Relaxed point defects in GaSe (P63mc)

Each is one defect in a periodic cell, named by the atoms that it adds and removes. Nearby atoms may have rearranged, and its site needn't be the most stable one. Unless it was free, the lattice is the bulk crystal's, which may come from another functional.

Cd in place of one Ga atom (CdGa71Se72, charge -1), relaxed in r2SCAN+rVV10:
144
Lattice="11.264 0 0 5.632 9.7549 0 0 0 32.175" pbc="T T T"
Ga 3.706 0.024 0.05
Ga 7.531 0.027 0.049
Ga 9.378 3.197 0.05
Ga 3.789 6.511 0.048
Ga 7.457 6.522 0.049
Ga 1.869 3.195 0.05
Ga 5.624 3.249 0.052
Ga 11.258 6.5 0.054
Ga 3.696 0.043 2.491
Ga 7.538 0.049 2.49
Ga 1.883 3.178 2.491
Ga 9.365 3.181 2.491
Ga 5.626 3.252 2.48
Ga 3.812 6.503 2.489
Ga 7.437 6.517 2.491
Ga 11.261 6.501 2.475
Cd 16.872 9.736 2.483
Se 5.619 1.074 3.604
Se 3.736 4.329 3.607
Se 7.512 4.336 3.605
Se 11.258 4.318 3.598
Se 9.367 7.591 3.596
Se 13.155 7.595 3.592
Se 1.983 1.145 3.79
Se 9.247 1.156 3.795
Se 5.624 7.426 3.797
Se 0.005 0.004 6.908
Se 5.635 3.254 6.89
Se 9.393 3.266 6.911
Se 13.144 3.265 6.909
Se 7.523 6.504 6.91
Se 11.269 6.509 6.909
Se 15.012 6.503 6.908
Se 9.4 9.753 6.908
Se 13.136 9.753 6.907
Ga 3.758 2.171 8.048
Ga 7.51 2.171 8.046
Ga 5.634 5.419 8.045
Ga 11.268 2.175 8.055
Ga 9.396 5.426 8.071
Ga 13.139 5.424 8.071
Ga 7.517 8.673 8.054
Ga 11.266 8.67 8.071
Ga 15.017 8.672 8.052
Ga 3.755 2.168 10.482
Ga 7.509 2.168 10.48
Ga 11.263 2.171 10.486
Ga 5.632 5.419 10.48
Ga 9.389 5.421 10.5
Ga 13.138 5.421 10.5
Ga 7.512 8.668 10.485
Ga 11.264 8.667 10.501
Ga 15.015 8.668 10.484
Se 0 0.001 11.649
Se 5.633 3.253 11.65
Se 3.752 0.003 11.658
Se 7.513 0.004 11.657
Se 1.878 3.249 11.658
Se 9.386 3.249 11.658
Se 3.759 6.505 11.658
Se 7.506 6.504 11.658
Se 11.265 6.504 11.675
Se 3.763 2.174 14.972
Se 7.515 2.173 14.973
Se 11.272 2.175 14.974
Se 5.638 5.425 14.973
Se 9.395 5.426 14.98
Se 13.149 5.426 14.974
Se 7.518 8.678 14.974
Se 11.271 8.678 14.973
Se 15.025 8.677 14.973
Ga 0.008 0.007 16.132
Ga 3.764 0.009 16.133
Ga 7.517 0.007 16.133
Ga 1.888 3.258 16.134
Ga 5.639 3.258 16.134
Ga 9.393 3.255 16.135
Ga 3.763 6.51 16.133
Ga 7.515 6.511 16.134
Ga 11.276 6.513 16.135
Ga 0.009 0.007 18.564
Ga 3.763 0.008 18.565
Ga 7.516 0.006 18.565
Ga 1.887 3.258 18.565
Ga 5.638 3.257 18.566
Ga 9.394 3.256 18.566
Ga 3.762 6.511 18.565
Ga 7.516 6.512 18.566
Ga 11.276 6.514 18.566
Se 3.76 2.172 19.727
Se 7.516 2.172 19.726
Se 11.272 2.173 19.726
Se 5.638 5.426 19.725
Se 9.396 5.427 19.721
Se 13.149 5.425 19.725
Se 7.517 8.679 19.727
Se 11.271 8.679 19.727
Se 15.027 8.678 19.725
Se 3.751 -0.001 23.001
Se 1.876 3.248 23.003
Se 5.629 3.249 23
Se 9.384 3.247 23.003
Se 3.754 6.503 23.001
Se 7.505 6.503 23.002
Se 11.262 6.501 22.994
Se 13.141 9.754 23.001
Se 16.893 9.752 23.013
Ga 1.879 1.085 24.175
Ga 5.632 1.083 24.167
Ga 9.383 1.085 24.175
Ga 3.754 4.336 24.168
Ga 7.508 4.335 24.167
Ga 11.264 4.338 24.166
Ga 5.631 7.583 24.176
Ga 9.388 7.586 24.165
Ga 13.139 7.586 24.165
Ga 1.883 1.089 26.606
Ga 5.633 1.087 26.599
Ga 9.383 1.088 26.606
Ga 3.756 4.335 26.6
Ga 7.51 4.336 26.599
Ga 11.265 4.338 26.598
Ga 5.633 7.583 26.606
Ga 9.389 7.587 26.598
Ga 13.141 7.587 26.598
Se 0.001 0.001 27.748
Se 5.632 3.252 27.757
Se 9.387 3.256 27.755
Se 13.141 3.256 27.755
Se 7.513 6.501 27.754
Se 11.265 6.503 27.754
Se 15.015 6.501 27.754
Se 9.39 9.753 27.754
Se 13.137 9.753 27.754
Se 1.895 1.094 30.956
Se 9.343 1.098 30.952
Se 5.622 7.542 30.951
Se 5.619 1.079 31.078
Se 3.739 4.329 31.08
Se 7.509 4.335 31.082
Se 11.257 4.324 31.084
Se 9.372 7.589 31.087
Se 13.145 7.591 31.089
Ga 16.88 9.745 32.137

Cd in place of one Ga atom (CdGa71Se72, charge +1), relaxed in r2SCAN+rVV10:
144
Lattice="11.264 0 0 5.632 9.7549 0 0 0 32.175" pbc="T T T"
Ga 1.859 3.206 0.053
Ga 5.61 3.226 0.056
Ga 9.357 3.207 0.058
Ga 3.756 6.479 0.054
Ga 7.464 6.487 0.056
Ga 11.247 6.477 0.059
Ga 9.349 9.746 0.054
Ga 13.13 9.749 0.056
Ga 3.705 0.006 2.498
Ga 7.508 0.024 2.5
Ga 1.874 3.184 2.498
Ga 5.611 3.23 2.493
Ga 9.35 3.191 2.502
Ga 3.782 6.468 2.498
Ga 7.451 6.486 2.5
Ga 11.248 6.477 2.49
Cd 16.852 9.722 2.501
Se 5.602 1.053 3.615
Se 3.725 4.308 3.622
Se 7.493 4.319 3.618
Se 11.247 4.299 3.608
Se 9.362 7.567 3.609
Se 13.139 7.573 3.593
Se 1.967 1.123 3.744
Se 9.237 1.142 3.761
Se 5.615 7.409 3.753
Se 5.641 3.259 6.848
Se 0.009 0.011 6.865
Se 3.766 0.007 6.853
Se 7.515 0.006 6.857
Se 9.401 3.268 6.856
Se 13.147 3.265 6.854
Se 7.525 6.514 6.856
Se 11.275 6.515 6.853
Se 15.022 6.513 6.858
Ga 3.761 2.175 8.004
Ga 7.519 2.178 8.003
Ga 11.273 2.18 8.013
Ga 5.642 5.424 8.002
Ga 9.4 5.431 8.014
Ga 13.145 5.425 8.014
Ga 7.522 8.679 8.011
Ga 11.268 8.678 8.013
Ga 15.023 8.679 8.013
Ga 3.763 2.173 10.442
Ga 7.515 2.176 10.44
Ga 11.273 2.175 10.447
Ga 5.641 5.423 10.44
Ga 9.395 5.428 10.449
Ga 13.15 5.422 10.45
Ga 7.519 8.68 10.447
Ga 15.023 8.678 10.449
Ga 11.267 8.685 10.45
Se 0.009 0.007 11.601
Se 3.759 0.01 11.606
Se 7.517 0.01 11.602
Se 1.888 3.254 11.603
Se 5.64 3.258 11.599
Se 9.395 3.257 11.598
Se 3.766 6.509 11.598
Se 7.516 6.513 11.599
Se 11.275 6.515 11.6
Se 3.767 2.179 14.969
Se 7.522 2.18 14.976
Se 11.279 2.182 14.972
Se 5.645 5.434 14.974
Se 9.402 5.434 14.978
Se 13.154 5.433 14.972
Se 7.525 8.686 14.969
Se 11.276 8.685 14.97
Se 15.033 8.685 14.972
Ga 0.017 0.013 16.132
Ga 3.77 0.014 16.133
Ga 7.522 0.01 16.134
Ga 1.894 3.265 16.133
Ga 5.643 3.264 16.134
Ga 9.402 3.263 16.136
Ga 3.767 6.518 16.134
Ga 7.523 6.521 16.135
Ga 11.281 6.521 16.135
Ga 0.017 0.015 18.568
Ga 3.769 0.013 18.569
Ga 7.522 0.011 18.569
Ga 1.891 3.265 18.569
Ga 5.642 3.263 18.57
Ga 9.402 3.263 18.571
Ga 3.767 6.52 18.569
Ga 7.523 6.522 18.57
Ga 11.282 6.522 18.569
Se 3.764 2.178 19.731
Se 7.522 2.178 19.728
Se 11.28 2.179 19.732
Se 5.644 5.434 19.727
Se 9.403 5.434 19.725
Se 13.155 5.432 19.73
Se 7.523 8.687 19.733
Se 11.277 8.685 19.733
Se 15.035 8.686 19.73
Se 9.386 3.25 23.044
Se 13.137 3.252 23.045
Se 7.508 6.502 23.045
Se 11.263 6.501 23.044
Se 15.015 6.503 23.045
Se 9.385 9.751 23.046
Se 13.14 9.751 23.045
Se 16.893 9.753 23.05
Se 5.629 3.25 23.053
Ga 1.878 1.084 24.197
Ga 5.632 1.079 24.2
Ga 9.382 1.085 24.197
Ga 3.75 4.337 24.2
Ga 7.512 4.336 24.2
Ga 11.262 4.337 24.2
Ga 5.631 7.582 24.198
Ga 9.388 7.584 24.2
Ga 13.139 7.585 24.2
Ga 1.883 1.087 26.631
Ga 5.632 1.087 26.636
Ga 9.385 1.088 26.632
Ga 3.758 4.335 26.637
Ga 7.51 4.337 26.636
Ga 11.266 4.337 26.637
Ga 5.635 7.583 26.632
Ga 9.388 7.589 26.636
Ga 13.143 7.589 26.637
Se 0.002 0 27.784
Se 3.755 0.002 27.796
Se 7.51 0.003 27.794
Se 1.88 3.249 27.795
Se 5.634 3.252 27.798
Se 9.386 3.25 27.795
Se 3.758 6.503 27.794
Se 7.51 6.503 27.796
Se 11.265 6.504 27.795
Se 1.875 1.072 31.019
Se 9.328 1.082 31.009
Se 5.609 7.525 31.007
Se 5.609 1.058 31.081
Se 3.733 4.311 31.083
Se 7.487 4.315 31.085
Se 11.24 4.308 31.096
Se 9.363 7.564 31.1
Se 13.127 7.568 31.1
Ga 16.861 9.725 32.133

Cd in place of one Ga atom (CdGa71Se72, atomic moments summing to 0.7 μB), relaxed in r2SCAN+rVV10:
144
Lattice="11.264 0 0 5.632 9.7549 0 0 0 32.175" pbc="T T T"
Ga 3.724 0.014 0.048
Ga 7.516 0.02 0.047
Ga 1.868 3.224 0.048
Ga 5.613 3.247 0.048
Ga 9.367 3.224 0.048
Ga 3.768 6.503 0.046
Ga 7.473 6.503 0.048
Ga 11.252 6.498 0.05
Ga 3.716 0.037 2.489
Ga 7.517 0.041 2.487
Ga 1.883 3.206 2.489
Ga 5.616 3.249 2.481
Ga 9.356 3.208 2.489
Ga 3.791 6.493 2.487
Ga 7.454 6.5 2.489
Ga 11.255 6.501 2.475
Cd 16.864 9.736 2.478
Se 5.617 1.076 3.612
Se 3.735 4.332 3.613
Se 7.499 4.331 3.61
Se 11.253 4.322 3.597
Se 9.367 7.592 3.593
Se 13.145 7.593 3.588
Se 1.975 1.145 3.74
Se 9.244 1.16 3.75
Se 5.624 7.427 3.751
Se 0.005 0.006 6.892
Se 3.764 0.004 6.887
Se 7.51 0.003 6.887
Se 5.635 3.256 6.878
Se 9.394 3.262 6.891
Se 13.146 3.262 6.888
Se 7.52 6.508 6.891
Se 11.271 6.511 6.887
Se 15.019 6.507 6.888
Ga 3.759 2.172 8.037
Ga 7.511 2.173 8.036
Ga 11.269 2.175 8.041
Ga 5.635 5.42 8.036
Ga 9.395 5.426 8.047
Ga 13.143 5.424 8.046
Ga 7.517 8.675 8.04
Ga 11.267 8.674 8.046
Ga 15.018 8.673 8.038
Ga 3.755 2.169 10.472
Ga 7.513 2.17 10.471
Ga 11.266 2.171 10.474
Ga 5.635 5.422 10.471
Ga 9.391 5.422 10.48
Ga 13.142 5.421 10.479
Ga 7.513 8.672 10.473
Ga 11.265 8.673 10.48
Ga 15.019 8.672 10.471
Se 0.002 0.002 11.632
Se 3.755 0.003 11.638
Se 7.514 0.004 11.635
Se 1.879 3.253 11.638
Se 5.635 3.254 11.631
Se 9.391 3.253 11.637
Se 3.759 6.507 11.635
Se 7.512 6.508 11.637
Se 11.267 6.507 11.643
Se 3.764 2.176 14.971
Se 7.518 2.175 14.974
Se 11.275 2.177 14.973
Se 5.641 5.429 14.974
Se 9.398 5.429 14.98
Se 13.151 5.429 14.973
Se 7.52 8.681 14.972
Se 11.274 8.68 14.971
Se 15.028 8.68 14.972
Ga 0.011 0.009 16.132
Ga 3.767 0.011 16.133
Ga 7.519 0.008 16.133
Ga 1.891 3.262 16.133
Ga 5.641 3.261 16.134
Ga 9.397 3.258 16.135
Ga 3.764 6.514 16.133
Ga 7.518 6.516 16.134
Ga 11.278 6.517 16.135
Ga 0.013 0.01 18.564
Ga 3.765 0.009 18.565
Ga 7.519 0.008 18.566
Ga 1.889 3.261 18.565
Ga 5.64 3.259 18.567
Ga 9.397 3.258 18.567
Ga 3.764 6.514 18.565
Ga 7.518 6.517 18.567
Ga 11.279 6.518 18.566
Se 3.762 2.174 19.728
Se 7.519 2.174 19.726
Se 11.275 2.175 19.727
Se 5.641 5.429 19.724
Se 9.399 5.43 19.72
Se 13.152 5.428 19.726
Se 7.519 8.683 19.729
Se 11.273 8.682 19.729
Se 15.031 8.682 19.725
Se 5.628 3.249 23.019
Se 9.383 3.249 23.017
Se 13.139 3.25 23.017
Se 7.506 6.501 23.017
Se 11.262 6.502 23.015
Se 15.016 6.502 23.017
Se 9.384 9.753 23.017
Se 13.139 9.753 23.016
Se 16.893 9.753 23.025
Ga 1.879 1.085 24.179
Ga 5.631 1.082 24.177
Ga 9.382 1.085 24.179
Ga 3.752 4.336 24.177
Ga 7.508 4.335 24.177
Ga 11.262 4.336 24.176
Ga 5.63 7.583 24.179
Ga 9.386 7.586 24.176
Ga 13.139 7.587 24.176
Ga 1.881 1.088 26.611
Ga 5.633 1.086 26.611
Ga 9.385 1.089 26.61
Ga 3.755 4.337 26.611
Ga 7.511 4.338 26.61
Ga 11.265 4.338 26.61
Ga 5.634 7.584 26.611
Ga 9.388 7.588 26.61
Ga 13.141 7.588 26.61
Se 0 0 27.76
Se 3.754 0.001 27.767
Se 7.51 0.001 27.766
Se 1.877 3.252 27.768
Se 5.632 3.253 27.767
Se 9.387 3.253 27.768
Se 3.755 6.504 27.767
Se 7.511 6.504 27.768
Se 11.264 6.504 27.768
Se 1.887 1.094 30.999
Se 9.34 1.105 30.983
Se 5.622 7.536 30.983
Se 5.619 1.079 31.071
Se 3.737 4.333 31.069
Se 7.494 4.33 31.072
Se 11.251 4.327 31.081
Se 9.37 7.587 31.084
Se 13.135 7.59 31.09
Ga 16.87 9.739 32.113

Mg in place of one Ga atom (Ga71MgSe72, charge -1), relaxed in r2SCAN+rVV10:
144
Lattice="11.264 0 0 5.632 9.7549 0 0 0 32.175" pbc="T T T"
Ga 3.714 0.037 0.046
Ga 7.525 0.034 0.049
Ga 1.886 3.2 0.047
Ga 5.617 3.251 0.048
Ga 3.789 6.499 0.047
Ga 7.448 6.51 0.048
Ga 9.358 3.199 0.051
Ga 11.255 6.495 0.058
Ga 16.881 9.748 2.396
Ga 3.704 0.031 2.485
Ga 7.529 0.029 2.488
Ga 1.875 3.192 2.486
Ga 5.615 3.247 2.478
Ga 9.365 3.191 2.489
Ga 3.784 6.506 2.486
Ga 7.449 6.517 2.487
Ga 11.252 6.495 2.481
Se 5.618 1.08 3.632
Se 3.739 4.329 3.633
Se 7.498 4.332 3.625
Se 11.253 4.317 3.618
Se 9.368 7.591 3.616
Se 13.137 7.588 3.617
Se 1.872 1.081 3.717
Se 9.365 1.08 3.719
Se 5.616 7.569 3.715
Se 0.005 0.005 6.906
Se 3.762 0.001 6.898
Se 7.51 0.002 6.899
Se 5.637 3.256 6.891
Se 9.394 3.261 6.902
Se 13.144 3.26 6.899
Se 7.52 6.508 6.902
Se 11.269 6.509 6.905
Se 15.018 6.507 6.9
Ga 3.757 2.17 8.042
Ga 7.512 2.171 8.043
Ga 5.635 5.422 8.043
Ga 15.018 8.673 8.049
Ga 11.268 2.174 8.051
Ga 9.392 5.424 8.06
Ga 13.143 5.421 8.059
Ga 7.516 8.675 8.05
Ga 11.266 8.675 8.058
Ga 3.755 2.168 10.476
Ga 7.509 2.168 10.476
Ga 11.264 2.174 10.48
Ga 5.633 5.419 10.476
Ga 9.389 5.421 10.49
Ga 13.139 5.42 10.489
Ga 7.515 8.669 10.48
Ga 11.264 8.669 10.489
Ga 15.014 8.668 10.478
Se 0.001 0.001 11.639
Se 5.633 3.253 11.645
Se 3.758 6.504 11.65
Se 3.756 0.004 11.652
Se 7.511 0.003 11.651
Se 1.881 3.251 11.651
Se 9.387 3.251 11.651
Se 7.509 6.505 11.651
Se 11.265 6.505 11.662
Se 3.763 2.174 14.98
Se 7.518 2.174 14.982
Se 11.274 2.175 14.981
Se 5.64 5.427 14.983
Se 9.397 5.427 14.99
Se 13.15 5.427 14.981
Se 7.519 8.679 14.98
Se 11.272 8.679 14.98
Se 15.027 8.679 14.981
Ga 0.01 0.008 16.14
Ga 3.766 0.009 16.141
Ga 7.518 0.007 16.141
Ga 1.889 3.26 16.142
Ga 5.64 3.259 16.142
Ga 9.397 3.256 16.143
Ga 3.763 6.512 16.141
Ga 7.517 6.515 16.142
Ga 11.278 6.516 16.143
Ga 0.011 0.009 18.573
Ga 3.765 0.008 18.573
Ga 7.517 0.007 18.573
Ga 1.888 3.26 18.573
Ga 5.64 3.259 18.574
Ga 9.398 3.257 18.574
Ga 3.763 6.512 18.573
Ga 7.518 6.515 18.574
Ga 11.278 6.516 18.573
Se 3.762 2.174 19.734
Se 7.519 2.173 19.733
Se 11.275 2.174 19.734
Se 5.64 5.428 19.732
Se 9.398 5.428 19.727
Se 13.15 5.427 19.734
Se 7.518 8.681 19.735
Se 11.273 8.679 19.736
Se 15.028 8.679 19.733
Se 3.751 0 23.016
Se 7.508 0 23.015
Se 1.876 3.247 23.016
Se 5.63 3.249 23.013
Se 9.383 3.247 23.016
Se 3.755 6.5 23.015
Se 7.504 6.5 23.016
Se 11.262 6.501 23.005
Se 5.629 9.752 23.025
Ga 1.878 1.084 24.188
Ga 5.631 1.085 24.182
Ga 9.385 1.084 24.188
Ga 3.756 4.333 24.182
Ga 7.507 4.333 24.183
Ga 11.263 4.337 24.176
Ga 5.631 7.584 24.188
Ga 9.387 7.585 24.175
Ga 13.14 7.586 24.175
Ga 1.882 1.087 26.62
Ga 5.633 1.087 26.615
Ga 9.384 1.088 26.62
Ga 3.757 4.335 26.615
Ga 7.509 4.336 26.616
Ga 11.265 4.339 26.607
Ga 5.634 7.583 26.62
Ga 9.39 7.587 26.607
Ga 13.14 7.587 26.606
Se 0 0 27.765
Se 5.631 3.251 27.775
Se 9.389 3.257 27.765
Se 13.139 3.257 27.764
Se 7.516 6.503 27.766
Se 11.264 6.503 27.765
Se 15.013 6.503 27.764
Se 9.39 9.75 27.764
Se 13.138 9.75 27.763
Se 1.986 1.149 30.942
Se 9.249 1.151 30.941
Se 5.618 7.433 30.937
Se 5.623 1.072 31.095
Se 3.735 4.337 31.089
Se 7.505 4.338 31.099
Se 11.255 4.317 31.102
Se 9.369 7.591 31.104
Se 13.138 7.588 31.104
Mg 16.883 9.747 31.962

Mg in place of one Ga atom (Ga71MgSe72, charge +1), relaxed in r2SCAN+rVV10:
144
Lattice="11.264 0 0 5.632 9.7549 0 0 0 32.175" pbc="T T T"
Ga 1.859 3.194 0.06
Ga 5.607 3.219 0.064
Ga 9.344 3.19 0.059
Ga 3.756 6.467 0.06
Ga 7.448 6.48 0.058
Ga 11.233 6.461 0.065
Ga 9.34 9.747 0.062
Ga 13.124 9.75 0.064
Ga 1.849 3.192 2.503
Ga 5.602 3.223 2.5
Ga 9.351 3.192 2.501
Ga 3.744 6.471 2.501
Ga 7.457 6.481 2.499
Ga 11.229 6.464 2.495
Ga 9.336 9.741 2.505
Ga 13.126 9.74 2.506
Ga 16.861 9.717 2.468
Se 5.6 1.052 3.647
Se 3.719 4.301 3.648
Se 7.483 4.306 3.643
Se 11.233 4.294 3.636
Se 9.353 7.559 3.636
Se 13.112 7.554 3.63
Se 1.85 1.053 3.694
Se 9.348 1.054 3.695
Se 5.6 7.541 3.692
Se 3.763 0.014 6.85
Se 0.013 0.012 6.868
Se 7.523 0.013 6.856
Se 1.89 3.259 6.855
Se 5.644 3.261 6.855
Se 9.401 3.264 6.857
Se 3.769 6.516 6.862
Se 7.523 6.518 6.858
Se 11.279 6.518 6.86
Ga 3.766 2.176 8.011
Ga 7.521 2.18 8.012
Ga 11.275 2.181 8.016
Ga 5.647 5.426 8.012
Ga 9.399 5.431 8.012
Ga 13.152 5.424 8.01
Ga 7.525 8.682 8.015
Ga 11.27 8.688 8.008
Ga 15.027 8.682 8.017
Ga 3.763 2.175 10.448
Ga 7.523 2.179 10.448
Ga 11.278 2.176 10.45
Ga 5.646 5.428 10.448
Ga 9.399 5.429 10.446
Ga 13.155 5.422 10.447
Ga 7.521 8.684 10.45
Ga 11.271 8.687 10.445
Ga 15.028 8.681 10.453
Se 0.012 0.01 11.604
Se 3.765 0.01 11.606
Se 7.52 0.011 11.601
Se 1.888 3.259 11.606
Se 5.643 3.26 11.599
Se 9.404 3.262 11.602
Se 3.767 6.512 11.6
Se 7.524 6.517 11.601
Se 11.279 6.516 11.594
Se 3.772 2.186 14.971
Se 7.528 2.186 14.979
Se 11.285 2.188 14.973
Se 5.651 5.442 14.976
Se 9.408 5.44 14.976
Se 13.158 5.44 14.972
Se 7.53 8.691 14.97
Se 11.282 8.69 14.97
Se 15.038 8.691 14.973
Ga 0.023 0.019 16.134
Ga 3.775 0.019 16.135
Ga 7.527 0.016 16.137
Ga 1.899 3.273 16.135
Ga 5.648 3.272 16.137
Ga 9.41 3.272 16.137
Ga 3.772 6.524 16.135
Ga 7.531 6.527 16.136
Ga 11.285 6.526 16.136
Ga 0.024 0.02 18.569
Ga 3.771 0.017 18.57
Ga 7.529 0.014 18.572
Ga 1.894 3.27 18.57
Ga 5.646 3.27 18.573
Ga 9.411 3.271 18.573
Ga 3.773 6.528 18.57
Ga 7.53 6.532 18.571
Ga 11.284 6.527 18.569
Se 3.768 2.182 19.732
Se 7.529 2.184 19.727
Se 11.285 2.183 19.735
Se 5.652 5.442 19.727
Se 9.406 5.441 19.728
Se 13.16 5.438 19.728
Se 7.528 8.693 19.739
Se 11.28 8.69 19.733
Se 15.042 8.693 19.734
Se 11.262 6.501 23.047
Se 9.385 9.753 23.048
Se 13.139 9.753 23.048
Se 1.876 3.249 23.051
Se 5.629 3.248 23.055
Se 9.383 3.248 23.052
Se 3.753 6.502 23.051
Se 7.506 6.502 23.051
Se 5.63 9.752 23.059
Ga 1.881 1.083 24.206
Ga 5.631 1.078 24.204
Ga 9.382 1.083 24.208
Ga 3.753 4.336 24.206
Ga 7.509 4.335 24.207
Ga 11.262 4.335 24.202
Ga 5.63 7.582 24.209
Ga 9.387 7.585 24.202
Ga 13.139 7.585 24.202
Ga 1.885 1.088 26.641
Ga 5.633 1.087 26.641
Ga 9.381 1.09 26.643
Ga 3.757 4.334 26.643
Ga 7.51 4.335 26.643
Ga 11.265 4.339 26.639
Ga 5.634 7.579 26.644
Ga 9.39 7.585 26.638
Ga 13.139 7.585 26.638
Se 0.001 -0.001 27.789
Se 5.633 3.251 27.805
Se 9.389 3.254 27.801
Se 13.141 3.253 27.799
Se 7.514 6.501 27.8
Se 11.264 6.502 27.802
Se 15.016 6.501 27.798
Se 9.39 9.751 27.796
Se 13.139 9.751 27.796
Se 1.961 1.119 31.007
Se 9.231 1.121 30.996
Se 5.598 7.409 30.99
Se 5.602 1.044 31.116
Se 3.72 4.304 31.116
Se 7.488 4.311 31.117
Se 11.233 4.292 31.111
Se 9.356 7.56 31.119
Se 13.115 7.559 31.128
Mg 16.86 9.717 31.994

Mg in place of one Ga atom (Ga71MgSe72, atomic moments summing to 0.6 μB), relaxed in r2SCAN+rVV10:
144
Lattice="11.264 0 0 5.632 9.7549 0 0 0 32.175" pbc="T T T"
Ga 3.731 0.021 0.058
Ga 7.513 0.025 0.058
Ga 1.881 3.222 0.057
Ga 5.617 3.245 0.059
Ga 9.36 3.217 0.056
Ga 3.776 6.496 0.057
Ga 7.466 6.498 0.056
Ga 11.251 6.495 0.066
Ga 3.727 0.009 2.497
Ga 7.513 0.009 2.496
Ga 1.87 3.224 2.496
Ga 5.614 3.243 2.491
Ga 9.366 3.218 2.494
Ga 3.764 6.501 2.495
Ga 7.47 6.502 2.494
Ga 11.253 6.496 2.491
Ga 16.877 9.743 2.461
Se 5.621 1.075 3.647
Se 3.739 4.331 3.648
Se 7.495 4.327 3.642
Se 11.25 4.323 3.633
Se 9.369 7.581 3.633
Se 13.135 7.583 3.634
Se 1.869 1.08 3.684
Se 9.364 1.08 3.692
Se 5.617 7.568 3.693
Se 0.004 0.005 6.899
Se 3.759 0.006 6.887
Se 7.514 0.006 6.886
Se 1.882 3.256 6.888
Se 5.636 3.256 6.887
Se 9.393 3.257 6.891
Se 3.76 6.508 6.887
Se 7.514 6.509 6.891
Se 11.27 6.51 6.891
Ga 3.758 2.171 8.044
Ga 7.511 2.172 8.044
Ga 11.269 2.175 8.047
Ga 5.635 5.42 8.044
Ga 9.391 5.424 8.046
Ga 13.146 5.422 8.044
Ga 7.517 8.674 8.046
Ga 11.267 8.677 8.043
Ga 15.016 8.672 8.044
Ga 3.755 2.169 10.478
Ga 7.512 2.17 10.478
Ga 11.265 2.173 10.479
Ga 5.635 5.422 10.478
Ga 9.388 5.42 10.479
Ga 13.144 5.419 10.479
Ga 7.514 8.67 10.478
Ga 11.265 8.675 10.478
Ga 15.017 8.671 10.477
Se 0.002 0.002 11.634
Se 3.756 0.002 11.64
Se 7.512 0.002 11.638
Se 1.879 3.253 11.641
Se 5.634 3.254 11.636
Se 9.39 3.255 11.642
Se 3.757 6.506 11.638
Se 7.513 6.506 11.641
Se 11.267 6.507 11.637
Se 3.764 2.175 14.972
Se 7.518 2.175 14.974
Se 11.275 2.177 14.974
Se 5.641 5.428 14.974
Se 9.398 5.428 14.98
Se 13.15 5.428 14.973
Se 7.519 8.68 14.972
Se 11.273 8.679 14.972
Se 15.028 8.679 14.972
Ga 0.01 0.009 16.134
Ga 3.766 0.01 16.135
Ga 7.519 0.007 16.135
Ga 1.89 3.261 16.135
Ga 5.64 3.26 16.135
Ga 9.396 3.257 16.136
Ga 3.764 6.513 16.135
Ga 7.517 6.514 16.136
Ga 11.278 6.516 16.137
Ga 0.012 0.009 18.567
Ga 3.765 0.009 18.568
Ga 7.518 0.007 18.568
Ga 1.888 3.26 18.568
Ga 5.639 3.258 18.569
Ga 9.396 3.257 18.569
Ga 3.764 6.513 18.567
Ga 7.517 6.515 18.569
Ga 11.278 6.516 18.569
Se 3.761 2.174 19.729
Se 7.518 2.173 19.728
Se 11.275 2.175 19.729
Se 5.64 5.428 19.726
Se 9.398 5.429 19.722
Se 13.151 5.427 19.728
Se 7.519 8.681 19.73
Se 11.273 8.681 19.73
Se 15.03 8.681 19.727
Se 1.875 3.249 23.02
Se 5.628 3.249 23.02
Se 9.382 3.248 23.02
Se 7.505 6.501 23.02
Se 11.261 6.501 23.013
Se 15.016 6.501 23.019
Se 9.383 9.753 23.02
Se 13.139 9.753 23.019
Se 16.893 9.752 23.03
Ga 1.878 1.084 24.184
Ga 5.631 1.082 24.18
Ga 9.382 1.084 24.184
Ga 3.753 4.336 24.18
Ga 7.507 4.334 24.181
Ga 11.262 4.336 24.177
Ga 5.629 7.582 24.184
Ga 9.387 7.585 24.177
Ga 13.138 7.585 24.177
Ga 1.881 1.087 26.617
Ga 5.632 1.086 26.614
Ga 9.385 1.088 26.617
Ga 3.755 4.336 26.615
Ga 7.51 4.337 26.615
Ga 11.265 4.338 26.611
Ga 5.634 7.584 26.617
Ga 9.389 7.587 26.61
Ga 13.139 7.587 26.61
Se 0 0 27.768
Se 5.632 3.252 27.775
Se 9.388 3.255 27.771
Se 13.14 3.254 27.77
Se 7.513 6.503 27.771
Se 11.263 6.503 27.771
Se 15.016 6.504 27.768
Se 9.388 9.753 27.769
Se 13.14 9.753 27.768
Se 1.983 1.146 30.997
Se 9.249 1.15 30.982
Se 5.62 7.432 30.98
Se 5.622 1.071 31.103
Se 3.737 4.336 31.103
Se 7.5 4.332 31.105
Se 11.253 4.322 31.109
Se 9.371 7.587 31.112
Se 13.134 7.586 31.118
Mg 16.878 9.743 31.977
